Relaxed structures: Fm-3m HgF2(111) on P63mc ZnO(0001)A

3 cells of HgF2(111) on 4 of ZnO(0001)A, with [11-2] along [11-20]; the film is strained by −4.7% and −4.7% in the plane and +7.8% along its normal. The learned potential PET-MAD placed the film on the substrate, for up to three pairs of terminations. DFT then relaxed up to 6 Å on each side of the interface, with the rest of the substrate held and the rest of the film rigid, and the same atoms of each slab alone.

The interface (42 F, 21 Hg, 36 O and 36 Zn atoms), relaxed in r2SCAN+rVV10:
135
Lattice="6.4641 0 0 -3.232 5.5981 0 0 0 60.48" pbc="T T F"
O 1.612 0.902 7.159
O -0.032 3.749 7.165
O 3.259 3.75 7.163
Zn 0.236 2.005 7.741
Zn 2.99 2.005 7.738
Zn 1.613 4.393 7.731
Zn -1.618 4.667 7.669
O -0.012 1.861 9.681
O 3.242 1.861 9.677
O -1.617 4.666 9.718
O 1.615 4.678 9.674
Zn 1.615 0.912 10.317
Zn 4.846 0.931 10.32
Zn -0.019 3.743 10.316
Zn 3.249 3.742 10.315
O 1.616 0.933 12.286
O 4.848 0.933 12.286
O 0 3.732 12.286
O 3.232 3.732 12.286
Zn 0 1.866 12.912
Zn 3.232 1.866 12.912
Zn -1.616 4.665 12.912
Zn 1.616 4.665 12.912
O 0 1.866 14.887
O 3.232 1.866 14.887
O -1.616 4.665 14.887
O 1.616 4.665 14.887
Zn 1.616 0.933 15.513
Zn 4.848 0.933 15.513
Zn 0 3.732 15.513
Zn 3.232 3.732 15.513
O 1.616 0.933 17.488
O 4.848 0.933 17.488
O 0 3.732 17.488
O 3.232 3.732 17.488
Zn 0 1.866 18.114
Zn 3.232 1.866 18.114
Zn -1.616 4.665 18.114
Zn 1.616 4.665 18.114
O 0 1.866 20.089
O 3.232 1.866 20.089
O -1.616 4.665 20.089
O 1.616 4.665 20.089
Zn 1.616 0.933 20.715
Zn 4.848 0.933 20.715
Zn 0 3.732 20.715
Zn 3.232 3.732 20.715
O 1.616 0.933 22.69
O 4.848 0.933 22.69
O 0 3.732 22.69
O 3.232 3.732 22.69
Zn 0 1.866 23.315
Zn 3.232 1.866 23.315
Zn -1.616 4.665 23.315
Zn 1.616 4.665 23.315
O 0.003 1.809 25.282
O 3.237 1.873 25.297
O -1.59 4.687 25.267
O 1.583 4.683 25.272
Zn 3.232 3.771 25.847
Zn -0.008 3.683 25.877
Zn 1.63 0.933 25.983
Zn 4.843 0.932 25.987
O -0.027 3.58 27.816
O 3.227 3.903 27.77
O 1.678 0.932 27.968
O 4.809 0.924 27.976
Zn 3.237 2.057 28.494
Zn -1.532 4.63 28.507
Zn 1.501 4.614 28.452
Zn 0.014 1.785 28.659
F 1.821 3.1 29.875
F 4.485 3.067 29.877
F -0.043 5.154 30.097
O 0.117 1.144 30.657
Hg 2.111 1.206 31.525
Hg 2.334 5.088 31.458
Hg -0.734 2.996 31.746
F 4.086 1.314 32.338
F 1.419 3.465 32.481
F -1.927 4.74 32.523
F 2.206 1.327 34.15
F -0.845 3.023 34.139
F 2.3 5.143 34.182
Hg -2.018 5.03 34.998
Hg 4.418 1.288 35.083
Hg 1.244 3.18 35.11
F 3.412 3.173 35.916
F 0.097 5.009 35.923
F 0.148 1.294 36.008
F 4.449 1.295 37.609
F 1.217 3.161 37.609
F -2.015 5.027 37.609
Hg 0.14 1.295 38.498
Hg 3.372 3.161 38.498
Hg 0.14 5.027 38.498
F 2.295 1.296 39.387
F -0.937 3.162 39.387
F 2.295 5.028 39.387
F 0.14 1.295 41.057
F 3.372 3.161 41.057
F 0.14 5.027 41.057
Hg 2.294 1.295 41.946
Hg -0.938 3.161 41.946
Hg 2.294 5.027 41.946
F 4.449 1.296 42.835
F 1.217 3.162 42.835
F -2.015 5.028 42.835
F 2.294 1.295 44.506
F -0.938 3.161 44.506
F 2.294 5.027 44.506
Hg 4.449 1.295 45.395
Hg 1.217 3.161 45.395
Hg -2.015 5.027 45.395
F 0.14 1.296 46.284
F 3.372 3.162 46.284
F 0.14 5.028 46.284
F 4.449 1.295 47.954
F 1.217 3.161 47.954
F -2.015 5.027 47.954
Hg 0.138 1.295 48.853
Hg 3.37 3.161 48.853
Hg 0.138 5.027 48.853
F 2.293 1.295 49.734
F -0.939 3.161 49.734
F 2.293 5.027 49.734
F 0.139 1.295 51.426
F 3.371 3.161 51.426
F 0.139 5.027 51.426
Hg 2.292 1.294 52.332
Hg -0.94 3.16 52.332
Hg 2.292 5.026 52.332
F 4.446 1.295 53.223
F 1.214 3.161 53.223
F -2.018 5.027 53.223

The strained slab of Fm-3m HgF2(111) alone (42 F and 21 Hg atoms), relaxed in r2SCAN+rVV10:
63
Lattice="6.4641 0 0 -3.232 5.5981 0 0 0 35.84" pbc="T T F"
F 0.137 1.3 6.673
F 3.37 3.162 6.67
F 0.133 5.03 6.677
Hg 2.291 1.298 7.572
Hg -0.942 3.164 7.573
Hg 2.291 5.031 7.568
F 4.446 1.297 8.464
F 1.213 3.164 8.464
F -2.02 5.03 8.463
F 2.289 1.295 10.125
F -0.941 3.162 10.125
F 2.291 5.029 10.122
Hg 4.443 1.297 11.025
Hg 1.21 3.164 11.024
Hg -2.018 5.027 11.026
F 0.136 1.297 11.921
F 3.363 3.165 11.92
F 0.136 5.03 11.914
F 4.444 1.297 13.581
F 1.212 3.163 13.581
F -2.02 5.029 13.581
Hg 0.135 1.296 14.47
Hg 3.367 3.162 14.47
Hg 0.135 5.028 14.47
F 2.29 1.297 15.359
F -0.942 3.163 15.359
F 2.29 5.029 15.359
F 0.135 1.297 17.03
F 3.367 3.163 17.03
F 0.135 5.029 17.03
Hg 2.29 1.296 17.919
Hg -0.942 3.162 17.919
Hg 2.29 5.028 17.919
F 4.445 1.297 18.808
F 1.213 3.163 18.808
F -2.019 5.029 18.808
F 2.29 1.297 20.478
F -0.942 3.163 20.478
F 2.29 5.029 20.478
Hg 4.445 1.296 21.367
Hg 1.213 3.162 21.367
Hg -2.019 5.028 21.367
F 0.135 1.297 22.256
F 3.368 3.163 22.256
F 0.135 5.029 22.256
F 4.444 1.297 23.927
F 1.212 3.163 23.927
F -2.02 5.029 23.927
Hg 0.133 1.297 24.826
Hg 3.365 3.163 24.826
Hg 0.133 5.029 24.826
F 2.289 1.296 25.707
F -0.943 3.162 25.707
F 2.289 5.028 25.707
F 0.135 1.296 27.398
F 3.367 3.162 27.398
F 0.135 5.028 27.398
Hg 2.287 1.296 28.304
Hg -0.945 3.162 28.304
Hg 2.287 5.028 28.304
F 4.441 1.296 29.196
F 1.209 3.162 29.196
F -2.023 5.028 29.196
